Relaxed crystal structures

La3AlTe6 (Cmc21), relaxed in HSE06:
{"group": "Cmc2_1", "cell": {"a": 12.531, "b": 15.426, "c": 7.48}, "sites": [["La", "4a", 0, 0.0992, 0], ["La", "8b", 0.1811, 0.4022, 0.1039], ["Al", "4a", 0, 0.2985, 0.6444], ["Te", "4a", 0, 0.2801, 0.2958], ["Te", "4a", 0, 0.458, 0.7811], ["Te", "8b", 0.1624, 0.0335, 0.3013], ["Te", "8b", 0.1663, 0.2365, 0.8124]]}

La3AlSe6 (Cmc21), relaxed in HSE06:
{"group": "Cmc2_1", "cell": {"a": 11.655, "b": 14.466, "c": 6.999}, "sites": [["La", "4a", 0, 0.1024, 0], ["La", "8b", 0.1842, 0.3997, 0.0825], ["Al", "4a", 0, 0.3023, 0.628], ["Se", "4a", 0, 0.2837, 0.2878], ["Se", "4a", 0, 0.4576, 0.7597], ["Se", "8b", 0.1612, 0.0253, 0.2918], ["Se", "8b", 0.162, 0.2381, 0.7895]]}

La4Al6O15 (C2/c), relaxed in HSE06:
{"group": "C2/c", "cell": {"a": 12.889, "b": 5.012, "c": 21.021, "beta": 93}, "sites": [["La", "8f", 0.1364, 0.199, 0.2991], ["La", "8f", 0.1443, 0.2197, 0.1017], ["Al", "8f", 0.0787, 0.2635, 0.6941], ["Al", "8f", 0.086, 0.2875, 0.9138], ["Al", "8f", 0.1643, 0.1842, 0.4733], ["O", "4e", 0, 0.8829, 0.25], ["O", "8f", 0.0291, 0.1555, 0.6197], ["O", "8f", 0.0733, 0.3909, 0.1969], ["O", "8f", 0.0842, 0.3623, 0.4185], ["O", "8f", 0.1178, 0.1375, 0.9876], ["O", "8f", 0.1823, 0.1911, 0.8623], ["O", "8f", 0.1985, 0.1076, 0.7062], ["O", "8f", 0.2032, 0.3178, 0.5495]]}

La8InAl7O24 (Pm-3m), relaxed in HSE06:
{"group": "Pm-3m", "cell": {"a": 7.642}, "sites": [["La", "8g", 0.253, 0.253, 0.253], ["In", "1a", 0, 0, 0], ["Al", "1b", 0.5, 0.5, 0.5], ["Al", "3c", 0, 0.5, 0.5], ["Al", "3d", 0.5, 0, 0], ["O", "6e", 0.2666, 0, 0], ["O", "6f", 0.2517, 0.5, 0.5], ["O", "12h", 0.2528, 0.5, 0]]}

La8GaAl7O24 (Pm-3m), relaxed in HSE06:
{"group": "Pm-3m", "cell": {"a": 7.576}, "sites": [["La", "8g", 0.2507, 0.2507, 0.2507], ["Ga", "1a", 0, 0, 0], ["Al", "1b", 0.5, 0.5, 0.5], ["Al", "3c", 0, 0.5, 0.5], ["Al", "3d", 0.5, 0, 0], ["O", "6e", 0.2553, 0, 0], ["O", "6f", 0.2504, 0.5, 0.5], ["O", "12h", 0.2507, 0.5, 0]]}

LaAlO3 (Pm-3m), relaxed in HSE06:
{"group": "Pm-3m", "cell": {"a": 3.777}, "sites": [["La", "1a", 0, 0, 0], ["Al", "1b", 0.5, 0.5, 0.5], ["O", "3c", 0, 0.5, 0.5]]}

Ac3Al5O12 (Ia-3d), relaxed in HSE06:
{"group": "Ia-3d", "cell": {"a": 12.596}, "sites": [["Ac", "24c", 0.125, 0, 0.25], ["Al", "16a", 0, 0, 0], ["Al", "24d", 0.375, 0, 0.25], ["O", "96h", 0.0362, 0.0427, 0.6464]]}
